Relaxed crystal structures

W2FeB2 (P4/mbm), relaxed in PBEsol:
{"group": "P4/mbm", "cell": {"a": 5.703, "c": 3.157}, "sites": [["Fe", "2a", 0, 0, 0], ["W", "4h", 0.178, 0.678, 0.5], ["B", "4g", 0.3856, 0.8856, 0]]}

W2BeB2 (Immm), relaxed in r2SCAN:
{"group": "Immm", "cell": {"a": 6.809, "b": 4.557, "c": 3.164}, "sites": [["Be", "2a", 0, 0, 0], ["W", "4f", 0.2064, 0.5, 0], ["B", "4h", 0, 0.2911, 0.5]]}

Os2BeB2 (Immm), relaxed in r2SCAN:
{"group": "Immm", "cell": {"a": 6.362, "b": 4.306, "c": 3.439}, "sites": [["Be", "2a", 0, 0, 0], ["Os", "4f", 0.2126, 0.5, 0], ["B", "4h", 0, 0.2895, 0.5]]}

Re2BeB2 (Cmmm), relaxed in r2SCAN:
{"group": "Cmmm", "cell": {"a": 3.004, "b": 10.578, "c": 3.015}, "sites": [["Be", "2a", 0, 0, 0], ["Re", "4j", 0, 0.368, 0.5], ["B", "4i", 0, 0.1998, 0]]}

W2BeB2 (P4/mbm), relaxed in r2SCAN:
{"group": "P4/mbm", "cell": {"a": 5.652, "c": 3.142}, "sites": [["Be", "2a", 0, 0, 0], ["W", "4h", 0.1777, 0.6777, 0.5], ["B", "4g", 0.3854, 0.8854, 0]]}

W2BeB2 (Cmmm), relaxed in r2SCAN:
{"group": "Cmmm", "cell": {"a": 3.052, "b": 10.506, "c": 3.123}, "sites": [["Be", "2a", 0, 0, 0], ["W", "4j", 0, 0.3691, 0.5], ["B", "4i", 0, 0.2013, 0]]}
